Relaxed point defects in Lu2MnSi4 (Amm2)

Each is one defect in a periodic cell, named by the atoms that it adds and removes. Nearby atoms may have rearranged, and its site needn't be the most stable one. Unless it was free, the lattice is the bulk crystal's, which may come from another functional.

One Mn vacancy (Lu24Mn11Si48, net moment 2.5 μB), relaxed in r2SCAN:
83
Lattice="3.9394 -8.143 0 7.8787 8.143 0 19.6968 12.2144 15.044" pbc="T T T"
Si 5.912 -6.116 0.809
Si 9.842 -2.026 0.804
Si 9.846 2.046 0.817
Si 9.851 6.095 0.812
Si 5.911 -2.032 0.942
Si 5.908 2.032 0.929
Lu 7.879 -4.073 1.529
Lu 11.817 -0.001 1.472
Lu 11.823 4.018 1.531
Lu 7.874 4.121 1.53
Lu 3.903 -0.02 1.58
Lu 7.916 0.018 1.581
Si 7.798 -2.03 3.635
Si 5.912 3.943 3.6
Si 9.852 4.075 3.569
Si 13.785 4.213 3.591
Si 11.898 10.173 3.635
Si 11.817 -1.776 3.713
Si 11.82 1.776 3.711
Si 7.803 2.114 3.666
Si 11.892 6.03 3.663
Si 13.788 8.149 3.701
Si 10.13 0.003 3.76
Si 13.509 -0.003 3.76
Mn 8.009 0.034 4.53
Mn 7.895 4.24 4.547
Mn 11.689 8.108 4.529
Mn 11.81 3.901 4.55
Mn 15.755 4.071 4.582
Lu 13.812 2.056 5.94
Lu 13.781 6.116 5.948
Lu 17.706 6.084 5.94
Lu 13.793 10.171 5.948
Lu 9.823 2.054 5.956
Lu 9.875 6.089 5.959
Si 11.815 -0.001 6.765
Si 11.818 8.144 6.843
Si 15.76 8.141 6.848
Si 11.826 4.073 6.868
Si 15.756 4.072 6.883
Si 15.753 12.21 6.859
Si 13.786 8.144 8.336
Si 17.741 8.144 8.331
Si 21.654 8.144 8.319
Si 13.776 4.07 8.401
Si 17.735 4.075 8.373
Si 17.73 12.215 8.367
Lu 15.741 2.03 9.021
Lu 15.759 6.114 9.038
Lu 19.696 6.125 9.02
Lu 15.772 10.167 9.018
Lu 19.699 10.155 9.043
Lu 19.696 14.263 9.031
Si 25.604 10.171 11.005
Si 19.705 4.07 11.107
Si 21.648 6.11 11.102
Si 17.734 6.221 11.078
Si 15.837 8.152 11.135
Si 23.619 8.154 11.111
Si 17.693 10.105 11.14
Si 21.701 10.265 11.14
Si 19.751 12.219 11.135
Si 23.57 12.206 11.137
Si 21.677 14.151 11.121
Si 19.632 8.125 11.163
Mn 19.625 2.058 12.102
Mn 19.684 6.074 12.108
Mn 23.622 6.129 12.056
Mn 19.698 10.178 12.062
Mn 23.706 10.163 12.109
Mn 23.659 14.248 12.102
Lu 21.663 4.062 13.448
Lu 25.625 8.111 13.447
Lu 21.66 8.155 13.445
Lu 21.68 12.205 13.472
Lu 25.593 12.228 13.462
Lu 25.595 16.303 13.478
Si 23.632 6.1 14.364
Si 19.697 10.185 14.366
Si 23.653 10.151 14.425
Si 27.558 10.187 14.419
Si 23.646 14.242 14.419
Si 27.569 14.266 14.423
